Relaxed point defects in AlSi29C29N (Cm)

Each is one defect in a periodic cell, named by the atoms that it adds and removes. Nearby atoms may have rearranged, and its site needn't be the most stable one. Unless it was free, the lattice is the bulk crystal's, which may come from another functional.

Al in place of one C atom (Al4C86N3Si87, charge -1), loosely relaxed in r2SCAN:
180
Lattice="0 9.2288 0 13.3233 4.6144 0.0046 -0.0052 0 -15.14" pbc="T T T"
Si 5.332 3.076 -15.136
Si 7.987 4.614 -15.133
Si 5.332 6.151 -15.136
Si 5.335 9.228 -15.134
C 10.676 6.142 -13.291
C 7.98 7.689 -13.271
C 10.671 9.229 -13.287
C 7.98 10.77 -13.271
C 10.676 12.316 -13.291
C 2.663 1.535 -13.244
C 5.324 3.078 -13.243
C 2.658 4.615 -13.247
C 7.993 4.615 -13.246
C 13.305 4.615 -13.178
C 5.324 6.152 -13.243
C 2.663 7.694 -13.244
C 13.312 7.676 -13.217
C 5.33 9.229 -13.24
C 13.312 10.782 -13.217
Si 9.761 7.665 -12.68
Si 9.761 10.793 -12.68
Si 4.434 1.537 -12.615
Si 1.763 3.073 -12.623
Si 7.098 3.078 -12.619
Si 4.428 4.615 -12.618
Si 9.777 4.615 -12.63
Si 1.763 6.156 -12.624
Si 7.097 6.152 -12.618
Si 12.443 6.155 -12.594
Si 4.434 7.693 -12.615
Si 1.761 9.229 -12.613
Si 7.106 9.229 -12.622
Si 12.477 9.229 -12.644
Si 12.443 12.303 -12.594
C 9.743 7.645 -10.823
C 12.481 9.228 -10.784
C 9.744 10.812 -10.823
C 1.782 3.072 -10.718
C 7.095 3.08 -10.727
C 4.433 4.614 -10.724
C 9.768 4.614 -10.734
C 7.095 6.15 -10.727
C 1.782 6.157 -10.718
C 12.423 6.157 -10.691
C 4.443 7.693 -10.719
C 1.774 9.229 -10.707
C 7.113 9.229 -10.724
C 4.443 10.764 -10.719
C 12.423 12.3 -10.691
Si 10.651 9.228 -10.362
Si 2.666 1.535 -10.087
Si 0.001 3.083 -10.088
Si 5.319 3.08 -10.096
Si 2.656 4.615 -10.091
Si 7.99 4.615 -10.1
Si 13.313 4.614 -10.074
Si 0.002 6.145 -10.088
Si 5.319 6.149 -10.095
Si 10.646 6.159 -10.09
Si 2.666 7.694 -10.087
Si 7.998 7.683 -10.102
Si 5.336 9.229 -10.092
Si 7.998 10.776 -10.103
Si 10.647 12.299 -10.09
C -0.003 0 -8.175
C 2.693 1.521 -8.188
C 0.081 3.029 -8.184
C 5.29 3.093 -8.199
C 2.651 4.616 -8.187
C 7.975 4.615 -8.195
C 5.29 6.137 -8.199
C 10.649 6.095 -8.191
C 0.082 6.199 -8.184
C 7.908 7.645 -8.201
C 2.693 7.71 -8.189
C 5.342 9.23 -8.195
Al 10.665 9.231 -8.191
C 7.906 10.816 -8.202
C 10.651 12.362 -8.19
Si 1.811 3.048 -7.563
Si 7.052 3.095 -7.577
Si 4.411 4.615 -7.573
Si 9.767 4.614 -7.571
Si 7.053 6.135 -7.576
Si 1.812 6.182 -7.563
Si 12.427 6.161 -7.557
Si 4.452 7.699 -7.573
Si 1.777 9.23 -7.565
Si 7.114 9.23 -7.572
Si 4.451 10.76 -7.573
Si 12.427 12.296 -7.557
Si 9.632 7.491 -7.458
Si 9.629 10.968 -7.457
Si 12.693 9.229 -7.444
C 1.782 3.068 -5.655
C 7.086 3.082 -5.671
C 4.43 4.615 -5.673
C 9.762 4.614 -5.66
C 7.086 6.148 -5.67
C 1.782 6.161 -5.656
C 4.445 7.693 -5.673
C 1.771 9.229 -5.66
C 7.112 9.229 -5.664
C 4.445 10.764 -5.673
C 12.426 6.159 -5.639
C 9.733 7.641 -5.575
C 12.494 9.229 -5.556
C 9.733 10.816 -5.575
C 12.426 12.298 -5.639
Si 10.65 9.228 -5.077
Si 2.672 1.533 -5.042
Si 0.016 3.065 -4.995
Si 5.317 3.08 -5.044
Si 2.662 4.614 -5.04
Si 7.981 4.614 -5.048
Si 13.317 4.614 -5.031
Si 5.317 6.149 -5.044
Si 10.646 6.137 -5.011
Si 0.017 6.163 -4.995
Si 2.672 7.695 -5.042
Si 7.968 7.678 -5.015
Si 5.332 9.228 -5.048
Si 7.968 10.78 -5.015
Si 10.647 12.32 -5.011
C 2.669 1.536 -3.157
C 2.661 4.615 -3.155
C 2.669 7.693 -3.157
C 10.646 9.229 -3.151
C 5.321 3.078 -3.147
C 7.985 4.614 -3.148
C 13.318 4.615 -3.102
C 10.654 6.143 -3.12
C 5.321 6.151 -3.147
C 7.969 7.69 -3.127
C 13.32 7.678 -3.075
C 5.325 9.229 -3.15
C 7.969 10.768 -3.127
C 13.32 10.781 -3.074
C 10.654 12.316 -3.12
Si 1.805 3.073 -2.501
Si 7.091 3.08 -2.516
Si 4.435 4.615 -2.515
Si 9.752 4.615 -2.518
Si 7.092 6.148 -2.516
Si 12.412 6.144 -2.51
Si 1.805 6.156 -2.502
Si 4.441 7.692 -2.516
Si 9.754 7.691 -2.537
Si 1.801 9.229 -2.507
Si 7.089 9.229 -2.511
Si 12.406 9.229 -2.529
Si 4.441 10.766 -2.515
Si 9.753 10.767 -2.537
Si 12.412 12.315 -2.51
C 1.847 3.075 -0.652
N 12.331 6.144 -0.695
C 1.847 6.152 -0.652
C 1.838 9.228 -0.652
N 12.329 9.229 -0.703
N 12.33 12.314 -0.695
C 7.116 3.081 -0.627
C 4.466 4.614 -0.623
C 9.773 4.615 -0.634
C 7.116 6.147 -0.627
C 4.468 7.691 -0.623
C 9.78 7.689 -0.641
C 7.115 9.229 -0.629
C 4.468 10.765 -0.622
C 9.78 10.769 -0.641
Si 2.68 1.536 -0.006
Si 2.679 4.614 -0.006
Al 13.314 4.615 -0.002
Si 10.649 6.147 -0.023
Si 2.68 7.691 -0.006
Si 7.988 7.69 -0.009
Al 13.316 7.684 -0.034
Si 10.646 9.229 -0.025
Si 7.988 10.768 -0.01
Al 13.316 10.774 -0.034
Si 10.648 12.311 -0.023

Si in place of one N atom (Al3C87N2Si88, charge +1), loosely relaxed in r2SCAN:
180
Lattice="0 9.2288 0 13.3233 4.6144 0.0046 -0.0052 0 -15.14" pbc="T T T"
Si 7.972 7.693 -15.13
Si 7.925 10.804 -15.134
Al 0.199 2.801 -14.99
Al 0.132 6.462 -15
Si 10.406 9.332 -14.997
C 10.67 6.157 -13.254
C 2.652 7.67 -13.251
C 10.656 12.298 -13.256
C 2.662 1.516 -13.247
C 5.316 3.067 -13.245
C 2.647 4.593 -13.244
C 7.987 4.61 -13.245
C 5.321 6.14 -13.246
C 7.985 7.682 -13.242
C 5.325 9.214 -13.245
C 10.599 9.236 -13.161
C 7.973 10.77 -13.238
C 13.296 13.82 -13.194
C 0.003 3.021 -13.084
C 13.295 10.763 -13.122
Si 1.78 3.049 -12.572
Si 7.085 3.076 -12.61
Si 4.427 4.602 -12.618
Si 9.764 4.616 -12.622
Si 1.778 6.127 -12.59
Si 7.091 6.143 -12.614
Si 4.432 7.677 -12.617
Si 9.749 7.674 -12.585
Si 1.758 9.212 -12.615
Si 7.094 9.223 -12.609
Si 12.424 9.194 -12.58
Si 4.433 10.752 -12.615
Si 9.738 10.783 -12.572
Si 12.414 12.308 -12.556
Si 12.434 6.12 -12.549
C 1.786 3.061 -10.687
C 7.094 3.072 -10.719
C 4.434 4.605 -10.723
C 9.76 4.608 -10.725
C 1.773 6.137 -10.702
C 7.096 6.145 -10.722
C 12.413 6.126 -10.67
C 4.433 7.68 -10.724
C 9.759 7.672 -10.703
C 1.769 9.215 -10.716
C 7.1 9.22 -10.719
C 12.416 9.213 -10.687
C 4.437 10.754 -10.721
C 9.753 10.772 -10.695
C 12.412 12.296 -10.678
Si 2.664 1.52 -10.084
Si 5.318 3.067 -10.095
Si 2.666 4.6 -10.081
Si 7.982 4.608 -10.094
Si 5.32 6.142 -10.097
Si 10.644 6.137 -10.072
Si 2.659 7.682 -10.091
Si 7.98 7.68 -10.089
Si 13.316 7.673 -10.081
Si 5.322 9.218 -10.096
Si 10.644 9.22 -10.08
Si 7.975 10.763 -10.086
Si 13.31 10.752 -10.079
Si 10.642 12.306 -10.072
Si 13.317 13.829 -10.071
C 2.661 1.521 -8.193
C 5.32 3.068 -8.2
C 2.663 4.605 -8.196
C 7.985 4.607 -8.198
C 5.322 6.143 -8.202
C 10.645 6.141 -8.186
C 2.66 7.683 -8.198
C 7.981 7.682 -8.199
C 13.317 7.679 -8.185
C -0.002 9.218 -8.19
C 5.323 9.219 -8.202
C 10.644 9.223 -8.187
C 7.978 10.76 -8.197
C 13.316 10.759 -8.185
C 10.644 12.304 -8.187
Si 1.777 3.064 -7.582
Si 7.093 3.07 -7.573
Si 4.437 4.606 -7.575
Si 9.756 4.609 -7.563
Si 1.777 6.143 -7.583
Si 7.095 6.144 -7.574
Si 12.426 6.137 -7.575
Si 4.437 7.681 -7.577
Si 9.755 7.678 -7.579
Si 1.771 9.217 -7.569
Si 7.095 9.22 -7.574
Si 12.428 9.218 -7.575
Si 4.437 10.756 -7.575
Si 9.753 10.767 -7.579
Si 12.424 12.303 -7.575
C 1.784 3.062 -5.694
C 7.097 3.073 -5.677
C 4.44 4.606 -5.681
C 9.76 4.611 -5.665
C 1.783 6.144 -5.695
C 7.099 6.146 -5.677
C 12.425 6.134 -5.679
C 4.441 7.682 -5.682
C 9.756 7.677 -5.69
C 1.77 9.216 -5.673
C 7.101 9.222 -5.679
C 12.431 9.221 -5.669
C 4.444 10.756 -5.681
C 9.753 10.774 -5.691
C 12.421 12.308 -5.682
Si 2.671 1.523 -5.061
Si 0.015 3.042 -5.098
Si 5.322 3.068 -5.053
Si 2.666 4.602 -5.067
Si 7.983 4.61 -5.051
Si 5.324 6.143 -5.055
Si 0.011 6.173 -5.105
Si 10.651 6.15 -5.06
Si 2.669 7.681 -5.062
Si 7.983 7.684 -5.058
Si 5.326 9.219 -5.055
Si 10.621 9.229 -5.107
Si 7.978 10.764 -5.058
Si 10.647 12.301 -5.059
Si 13.319 13.835 -5.046
C 2.676 1.518 -3.176
C 0.023 3.032 -3.208
C 5.323 3.069 -3.157
C 2.664 4.6 -3.176
C 7.988 4.612 -3.152
C 5.329 6.142 -3.157
C 0.019 6.195 -3.216
C 2.673 7.678 -3.173
C 7.988 7.687 -3.156
C 5.332 9.217 -3.158
C 10.607 9.239 -3.229
C 7.977 10.768 -3.159
C 10.652 6.158 -3.149
C 10.644 12.303 -3.148
C 13.316 13.836 -3.115
Si 12.431 9.235 -2.826
Si 1.795 6.138 -2.559
Si 9.763 7.705 -2.555
Si 12.408 12.296 -2.556
Si 1.808 3.052 -2.536
Si 7.091 3.078 -2.528
Si 4.438 4.606 -2.53
Si 9.756 4.62 -2.533
Si 7.102 6.15 -2.533
Si 12.419 6.152 -2.549
Si 4.447 7.678 -2.536
Si 1.804 9.215 -2.531
Si 7.101 9.225 -2.532
Si 4.45 10.753 -2.529
Si 9.74 10.767 -2.541
C 1.935 3.012 -0.677
C 1.843 6.124 -0.688
N 12.34 6.107 -0.708
Si 12.388 9.114 -0.682
C 1.84 9.208 -0.662
N 12.315 12.314 -0.71
C 7.085 3.102 -0.632
C 4.46 4.615 -0.631
C 9.78 4.639 -0.631
C 7.123 6.157 -0.634
C 4.47 7.671 -0.637
C 9.792 7.711 -0.642
C 7.12 9.225 -0.63
C 4.502 10.738 -0.633
C 9.677 10.833 -0.634
Si 2.739 1.496 -0.017
Si 5.324 3.076 -0.002
Si 2.679 4.58 -0.009
Si 7.988 4.62 0.003
Al 13.303 4.617 -0.032
Si 5.338 6.141 0.002
Si 10.662 6.171 -0.003
Si 2.698 7.692 -0.011
Si 5.348 9.212 0.002
Si 10.618 12.321 -0.008

Si in place of one N atom (Al3C87N2Si88, charge +3), loosely relaxed in r2SCAN:
180
Lattice="0 9.2288 0 13.3233 4.6144 0.0046 -0.0052 0 -15.14" pbc="T T T"
Si 10.585 6.162 -15.129
Si 7.928 7.663 -15.128
Si 7.983 10.746 -15.129
Si 10.504 9.121 -14.987
Al 0.721 1.837 -14.55
C 2.585 1.58 -13.319
C 5.3 3.093 -13.262
C 2.645 4.656 -13.268
C 13.295 4.721 -13.291
C 5.3 6.165 -13.254
C 10.601 6.174 -13.252
C 2.633 7.711 -13.262
C 13.217 7.762 -13.325
C 5.289 9.247 -13.256
C 10.635 12.315 -13.264
C 7.964 4.621 -13.246
C 7.94 7.696 -13.236
C 7.957 10.779 -13.239
C 13.261 10.786 -13.235
C 10.553 9.243 -13.137
Si 4.418 1.564 -12.635
Si 7.072 3.086 -12.612
Si 1.774 3.178 -12.604
Si 4.423 4.636 -12.623
Si 9.726 4.62 -12.612
Si 1.741 6.175 -12.632
Si 7.067 6.157 -12.608
Si 12.315 6.19 -12.568
Si 4.418 7.7 -12.619
Si 9.687 7.7 -12.563
Si 1.768 9.232 -12.612
Si 7.067 9.242 -12.603
Si 12.347 9.292 -12.573
Si 9.707 10.791 -12.571
Si 12.391 12.335 -12.622
C 4.405 1.554 -10.746
C 1.736 3.097 -10.739
C 7.079 3.088 -10.723
C 4.414 4.628 -10.733
C 9.746 4.627 -10.722
C 1.748 6.172 -10.736
C 7.079 6.16 -10.719
C 12.4 6.181 -10.711
C 4.416 7.703 -10.731
C 9.732 7.695 -10.691
C 1.749 9.25 -10.737
C 7.08 9.242 -10.716
C 12.402 9.248 -10.704
C 9.74 10.795 -10.695
C 12.411 12.336 -10.732
Si 2.642 1.554 -10.104
Si 5.304 3.092 -10.101
Si 2.646 4.641 -10.102
Si 7.964 4.624 -10.088
Si 13.301 4.635 -10.091
Si 5.305 6.164 -10.096
Si 10.616 6.164 -10.069
Si 2.646 7.705 -10.1
Si 7.955 7.699 -10.076
Si 13.291 7.717 -10.08
Si 5.303 9.241 -10.1
Si 10.62 9.243 -10.076
Si 7.962 10.783 -10.079
Si 13.303 10.791 -10.09
Si 10.631 12.325 -10.079
C 2.648 1.55 -8.212
C 5.314 3.085 -8.209
C 2.648 4.626 -8.212
C 7.981 4.622 -8.196
C 13.306 4.628 -8.2
C 5.313 6.162 -8.205
C 10.643 6.16 -8.183
C 2.646 7.705 -8.206
C 7.975 7.698 -8.188
C 13.307 7.701 -8.194
C 5.313 9.24 -8.208
C 10.642 9.237 -8.186
C 7.979 10.775 -8.191
C 13.306 10.783 -8.194
C 10.647 12.317 -8.185
Si 4.431 1.548 -7.584
Si 1.768 3.088 -7.587
Si 7.092 3.083 -7.574
Si 4.431 4.623 -7.584
Si 9.753 4.622 -7.563
Si 1.767 6.164 -7.583
Si 7.089 6.158 -7.572
Si 12.419 6.16 -7.57
Si 4.43 7.7 -7.584
Si 9.752 7.699 -7.564
Si 1.76 9.241 -7.579
Si 7.09 9.237 -7.572
Si 12.42 9.241 -7.576
Si 9.754 10.773 -7.568
Si 12.421 12.32 -7.568
C 4.445 1.54 -5.688
C 1.783 3.078 -5.691
C 7.109 3.077 -5.678
C 4.442 4.618 -5.688
C 9.767 4.617 -5.664
C 1.781 6.156 -5.682
C 7.103 6.154 -5.677
C 12.43 6.152 -5.663
C 4.44 7.695 -5.69
C 9.769 7.693 -5.659
C 1.766 9.235 -5.671
C 7.106 9.231 -5.679
C 12.44 9.231 -5.669
C 9.771 10.762 -5.664
C 12.432 12.311 -5.655
Si 2.676 1.542 -5.071
Si 0.017 3.07 -5.092
Si 5.335 3.082 -5.068
Si 2.674 4.612 -5.067
Si 7.987 4.617 -5.054
Si 0.013 6.157 -5.082
Si 5.327 6.156 -5.062
Si 2.673 7.698 -5.068
Si 7.984 7.692 -5.054
Si 5.333 9.227 -5.068
Si 10.664 9.225 -5.055
Si 7.99 10.765 -5.051
Si 10.644 12.303 -5.057
Si 13.319 4.621 -5.042
Si 10.652 6.155 -5.049
C 2.693 1.534 -3.174
C 0.044 3.046 -3.174
C 5.351 3.079 -3.17
C 2.678 4.605 -3.168
C 8.002 4.614 -3.152
C 5.332 6.153 -3.163
C 2.68 7.702 -3.172
C 7.995 7.687 -3.157
C 5.348 9.222 -3.172
C 10.646 12.289 -3.15
C 13.309 4.616 -3.069
C 0.032 6.165 -3.149
C 10.662 6.153 -3.131
C 10.692 9.208 -3.105
C 8.01 10.754 -3.147
Si 12.514 9.209 -2.661
Si 12.422 6.189 -2.553
Si 1.812 9.239 -2.553
Si 4.488 10.763 -2.577
Si 12.397 12.275 -2.587
Si 1.822 3.058 -2.53
Si 7.124 3.072 -2.537
Si 4.458 4.611 -2.541
Si 9.767 4.607 -2.539
Si 7.103 6.147 -2.534
Si 1.837 6.157 -2.549
Si 4.458 7.694 -2.543
Si 9.748 7.679 -2.518
Si 7.112 9.221 -2.532
Si 9.774 10.741 -2.516
C 1.874 6.161 -0.688
N 12.344 6.402 -0.661
C 1.835 9.277 -0.656
C 4.578 10.759 -0.678
N 12.297 12.165 -0.742
C 1.85 3.023 -0.649
C 7.153 3.071 -0.637
C 4.463 4.6 -0.642
C 9.817 4.593 -0.636
C 7.094 6.129 -0.635
C 9.679 7.635 -0.624
C 4.468 7.699 -0.641
C 7.124 9.212 -0.631
C 9.796 10.706 -0.611
Si 12.634 8.252 -0.173
Si 2.881 1.538 -0.121
Al 0.053 6.093 -0.083
Al 0.006 8.905 -0.096
Si 5.381 3.095 -0.014
Si 2.685 4.601 -0.027
Si 7.996 4.613 0.003
Si 5.323 6.141 -0.009
Si 2.705 7.689 -0.013
Si 5.372 9.21 -0.007
Si 10.608 12.253 -0.004

Si in place of one N atom (Al3C87N2Si88, charge -1), loosely relaxed in r2SCAN:
180
Lattice="0 9.2288 0 13.3233 4.6144 0.0046 -0.0052 0 -15.14" pbc="T T T"
Si 10.433 9.23 -15.059
Al 0.125 2.842 -15.036
Al 0.124 6.388 -15.037
C 10.675 6.159 -13.256
C 10.675 12.299 -13.256
C 2.673 1.534 -13.243
C 5.323 3.079 -13.241
C 2.65 4.615 -13.237
C 7.994 4.615 -13.243
C 13.308 4.615 -13.181
C 5.323 6.15 -13.241
C 2.673 7.695 -13.243
C 7.982 7.683 -13.238
C 5.336 9.229 -13.24
C 10.606 9.229 -13.179
C 7.982 10.775 -13.238
C 0.01 3.035 -13.096
C 0.01 6.195 -13.096
Si 1.778 3.068 -12.587
Si 7.095 3.081 -12.615
Si 4.425 4.615 -12.621
Si 9.779 4.615 -12.632
Si 7.095 6.148 -12.615
Si 12.445 6.141 -12.557
Si 1.778 6.161 -12.587
Si 4.439 7.693 -12.617
Si 9.758 7.682 -12.596
Si 1.768 9.229 -12.618
Si 7.104 9.229 -12.614
Si 12.442 9.229 -12.623
Si 4.439 10.765 -12.617
Si 9.758 10.776 -12.596
Si 12.445 12.318 -12.557
C 1.793 3.075 -10.689
C 7.101 3.078 -10.718
C 4.441 4.614 -10.72
C 9.767 4.614 -10.727
C 12.418 6.141 -10.669
C 1.793 6.153 -10.689
C 7.101 6.15 -10.718
C 4.444 7.692 -10.717
C 9.764 7.678 -10.703
C 1.776 9.229 -10.709
C 7.109 9.228 -10.717
C 12.425 9.229 -10.699
C 4.444 10.765 -10.717
C 9.764 10.779 -10.703
C 12.418 12.316 -10.67
Si -0.003 0 -10.075
Si 2.667 1.534 -10.085
Si -0.004 3.076 -10.095
Si 5.325 3.078 -10.095
Si 2.671 4.614 -10.08
Si 7.992 4.614 -10.097
Si 10.652 6.144 -10.075
Si -0.004 6.152 -10.095
Si 5.325 6.151 -10.095
Si 2.667 7.694 -10.085
Si 7.989 7.687 -10.092
Si 5.331 9.229 -10.095
Si 10.658 9.229 -10.091
Si 7.989 10.77 -10.092
Si 10.652 12.313 -10.075
C 2.666 1.534 -8.191
C -0.001 3.075 -8.193
C 5.325 3.077 -8.198
C 2.667 4.615 -8.192
C 7.99 4.614 -8.197
C 10.649 6.147 -8.186
C -0.001 6.155 -8.193
C 5.326 6.153 -8.198
C 2.666 7.697 -8.19
C 7.986 7.69 -8.198
C 0.003 9.23 -8.186
C 5.329 9.229 -8.198
C 10.65 9.229 -8.191
C 7.986 10.768 -8.198
C 10.649 12.311 -8.186
Si 1.779 3.076 -7.577
Si 7.099 3.077 -7.571
Si 4.438 4.615 -7.569
Si 9.763 4.614 -7.559
Si 12.431 6.149 -7.571
Si 1.779 6.154 -7.577
Si 7.1 6.152 -7.572
Si 4.44 7.692 -7.571
Si 9.762 7.685 -7.575
Si 1.775 9.23 -7.562
Si 7.102 9.229 -7.572
Si 12.434 9.229 -7.573
Si 4.44 10.766 -7.571
Si 9.761 10.772 -7.576
Si 12.431 12.31 -7.571
C 1.785 3.073 -5.691
C 7.1 3.079 -5.675
C 4.441 4.614 -5.676
C 9.764 4.614 -5.662
C 12.427 6.142 -5.68
C 1.785 6.155 -5.691
C 7.1 6.15 -5.676
C 4.446 7.692 -5.679
C 9.758 7.681 -5.688
C 1.773 9.229 -5.669
C 7.105 9.229 -5.678
C 12.433 9.229 -5.675
C 4.446 10.766 -5.679
C 9.758 10.777 -5.689
C 12.427 12.315 -5.68
Si 2.67 1.537 -5.051
Si 0.012 3.054 -5.082
Si 2.662 4.614 -5.053
Si 0.012 6.175 -5.081
Si 2.67 7.692 -5.051
Si 7.986 7.689 -5.05
Si 10.629 9.229 -5.088
Si 7.986 10.769 -5.051
Si -0.003 0 -5.039
Si 5.324 3.078 -5.045
Si 7.987 4.615 -5.044
Si 5.324 6.151 -5.045
Si 10.655 6.155 -5.048
Si 5.33 9.229 -5.047
Si 10.655 12.302 -5.048
C 2.676 1.534 -3.17
C 0.018 3.037 -3.21
C 5.325 3.079 -3.152
C 2.66 4.615 -3.166
C 0.019 6.193 -3.209
C 5.325 6.15 -3.152
C 2.676 7.695 -3.17
C 7.981 7.687 -3.156
C 5.333 9.229 -3.156
C 10.606 9.229 -3.225
C 7.981 10.771 -3.157
C 7.988 4.614 -3.149
C 13.319 4.616 -3.116
C 10.65 6.157 -3.143
C 10.65 12.301 -3.143
Si 12.423 9.23 -2.747
Si 1.793 3.067 -2.522
Si 7.095 3.079 -2.521
Si 4.43 4.615 -2.517
Si 9.761 4.615 -2.522
Si 1.793 6.161 -2.522
Si 7.094 6.15 -2.521
Si 12.419 6.16 -2.529
Si 4.447 7.694 -2.521
Si 9.753 7.701 -2.528
Si 1.804 9.229 -2.518
Si 7.103 9.229 -2.523
Si 4.447 10.764 -2.521
Si 9.753 10.758 -2.529
Si 12.419 12.299 -2.529
C 1.913 3.031 -0.666
N 12.328 6.083 -0.707
C 1.913 6.195 -0.666
C 1.852 9.228 -0.654
N 12.329 12.376 -0.707
C 7.089 3.093 -0.627
C 4.449 4.613 -0.622
C 9.774 4.615 -0.626
C 7.089 6.135 -0.628
C 4.499 7.704 -0.627
C 9.695 7.653 -0.631
C 7.125 9.229 -0.625
Si 12.418 9.229 -0.624
C 4.499 10.753 -0.627
C 9.696 10.806 -0.631
Si 2.726 1.522 -0.017
Si 5.327 3.084 -0.001
Si 2.661 4.613 -0.012
Si 7.989 4.614 0
Al 13.309 4.615 -0.023
Si 5.326 6.144 -0.001
Si 10.65 6.163 -0.017
Si 2.726 7.705 -0.016
Si 7.957 7.664 0.002
Si 5.364 9.228 0
Si 7.958 10.794 0.002
Si 10.651 12.295 -0.017

Si in place of one N atom (Al3C87N2Si88, charge +2, atomic moments summing to 0.5 μB), loosely relaxed in r2SCAN:
180
Lattice="0 9.2288 0 13.3233 4.6144 0.0046 -0.0052 0 -15.14" pbc="T T T"
Si 7.979 4.611 -15.133
Si 7.949 7.678 -15.123
Si 5.334 9.221 -15.136
Si 7.934 10.785 -15.126
Al 0.188 2.728 -14.996
Al 0.156 6.497 -14.992
Si 10.396 9.256 -14.973
C 2.651 1.529 -13.255
C 10.658 6.152 -13.252
C 2.649 7.681 -13.254
C 10.654 12.294 -13.253
C 5.313 3.07 -13.247
C 2.646 4.605 -13.249
C 7.982 4.608 -13.243
C 13.29 4.605 -13.201
C 5.316 6.143 -13.247
C 7.976 7.68 -13.237
C 5.318 9.22 -13.246
C 7.972 10.766 -13.237
C 13.301 7.664 -13.112
C 10.592 9.227 -13.15
C 13.294 10.775 -13.118
Si 1.778 3.068 -12.584
Si 7.083 3.075 -12.607
Si 4.428 4.605 -12.616
Si 9.756 4.609 -12.615
Si 1.78 6.138 -12.588
Si 7.086 6.14 -12.607
Si 12.416 6.126 -12.553
Si 4.431 7.681 -12.615
Si 9.738 7.665 -12.571
Si 1.753 9.22 -12.616
Si 7.089 9.222 -12.603
Si 12.416 9.216 -12.568
Si 4.429 10.758 -12.615
Si 9.734 10.781 -12.566
Si 12.41 12.317 -12.552
C 1.774 3.066 -10.701
C 7.092 3.07 -10.718
C 4.43 4.606 -10.725
C 9.758 4.607 -10.721
C 1.771 6.143 -10.704
C 7.093 6.144 -10.719
C 12.411 6.136 -10.675
C 4.431 7.682 -10.725
C 9.754 7.672 -10.695
C 1.765 9.22 -10.72
C 7.097 9.221 -10.716
C 12.413 9.219 -10.685
C 4.431 10.757 -10.724
C 9.752 10.772 -10.691
C 12.41 12.302 -10.676
Si 2.659 1.523 -10.089
Si 5.316 3.069 -10.095
Si 2.662 4.605 -10.085
Si 7.979 4.607 -10.09
Si 5.317 6.144 -10.095
Si 10.64 6.138 -10.067
Si 2.658 7.689 -10.092
Si 7.975 7.68 -10.082
Si 13.31 7.68 -10.077
Si 5.319 9.221 -10.094
Si 10.64 9.222 -10.073
Si 7.973 10.763 -10.081
Si 13.309 10.76 -10.077
Si 10.639 12.306 -10.067
Si 13.315 13.835 -10.073
C 2.661 1.525 -8.199
C 5.321 3.068 -8.202
C 2.662 4.607 -8.2
C 7.985 4.606 -8.195
C 5.322 6.144 -8.202
C 10.645 6.14 -8.182
C 2.66 7.686 -8.201
C 7.981 7.682 -8.193
C 13.317 7.68 -8.184
C -0.003 9.22 -8.192
C 5.323 9.22 -8.202
C 10.645 9.221 -8.182
C 7.98 10.759 -8.192
C 13.316 10.762 -8.185
C 10.645 12.302 -8.182
Si 1.78 3.066 -7.587
Si 7.094 3.069 -7.571
Si 4.439 4.606 -7.578
Si 9.756 4.607 -7.561
Si 1.779 6.146 -7.586
Si 7.095 6.143 -7.572
Si 12.425 6.137 -7.576
Si 4.438 7.683 -7.579
Si 9.756 7.678 -7.574
Si 1.772 9.22 -7.574
Si 7.096 9.22 -7.571
Si 12.43 9.22 -7.576
Si 4.439 10.757 -7.578
Si 9.755 10.764 -7.574
Si 12.425 12.304 -7.575
C 1.79 3.063 -5.698
C 7.102 3.07 -5.675
C 4.444 4.605 -5.684
C 9.763 4.607 -5.663
C 1.788 6.146 -5.697
C 7.103 6.144 -5.675
C 12.426 6.132 -5.68
C 4.446 7.683 -5.684
C 9.761 7.677 -5.678
C 1.772 9.219 -5.676
C 7.105 9.22 -5.676
C 12.438 9.219 -5.667
C 4.447 10.756 -5.684
C 9.759 10.767 -5.679
C 12.425 12.307 -5.679
Si 2.676 1.524 -5.068
Si 0.022 3.036 -5.111
Si 5.327 3.068 -5.057
Si 2.671 4.605 -5.075
Si 7.985 4.607 -5.051
Si 5.327 6.144 -5.058
Si 10.652 6.145 -5.058
Si 0.018 6.174 -5.111
Si 2.674 7.685 -5.069
Si 7.985 7.682 -5.055
Si -0.001 9.22 -5.055
Si 5.33 9.22 -5.058
Si 10.635 9.224 -5.099
Si 7.982 10.761 -5.054
Si 10.65 12.298 -5.058
C 2.682 1.52 -3.18
C 0.035 3.015 -3.218
C 5.33 3.068 -3.158
C 2.671 4.604 -3.182
C 7.991 4.607 -3.151
C 5.332 6.143 -3.159
C 0.028 6.192 -3.215
C 2.68 7.686 -3.178
C 7.993 7.683 -3.153
C 5.337 9.218 -3.159
C 10.632 9.224 -3.194
C 7.988 10.759 -3.153
C 10.653 6.149 -3.145
C 10.65 12.294 -3.145
C 13.318 13.833 -3.117
Si 12.477 9.215 -2.851
Si 1.817 3.056 -2.56
Si 1.809 6.147 -2.566
Si 12.417 6.145 -2.56
Si 12.413 12.293 -2.56
Si 7.099 3.071 -2.53
Si 4.446 4.606 -2.535
Si 9.757 4.609 -2.533
Si 7.103 6.143 -2.533
Si 4.452 7.68 -2.54
Si 9.763 7.69 -2.542
Si 1.806 9.219 -2.54
Si 7.104 9.219 -2.531
Si 4.454 10.754 -2.537
Si 9.754 10.756 -2.537
C 1.898 3.049 -0.692
C 1.858 6.142 -0.694
N 12.326 6.117 -0.711
C 1.829 9.221 -0.667
Si 12.423 9.198 -0.677
N 12.315 12.322 -0.712
C 7.097 3.085 -0.632
C 4.458 4.611 -0.636
C 9.775 4.617 -0.63
C 7.112 6.143 -0.634
C 4.47 7.677 -0.64
C 9.76 7.681 -0.632
C 7.113 9.219 -0.628
C 4.484 10.752 -0.638
C 9.719 10.788 -0.628
Si 2.722 1.505 -0.018
Si 5.328 3.076 0
Si 2.679 4.602 -0.008
Al 13.289 4.61 -0.041
Si 5.33 6.142 0.003
Si 10.639 6.15 0.001
Si 2.702 7.711 -0.011
Si 10.622 12.307 -0.001
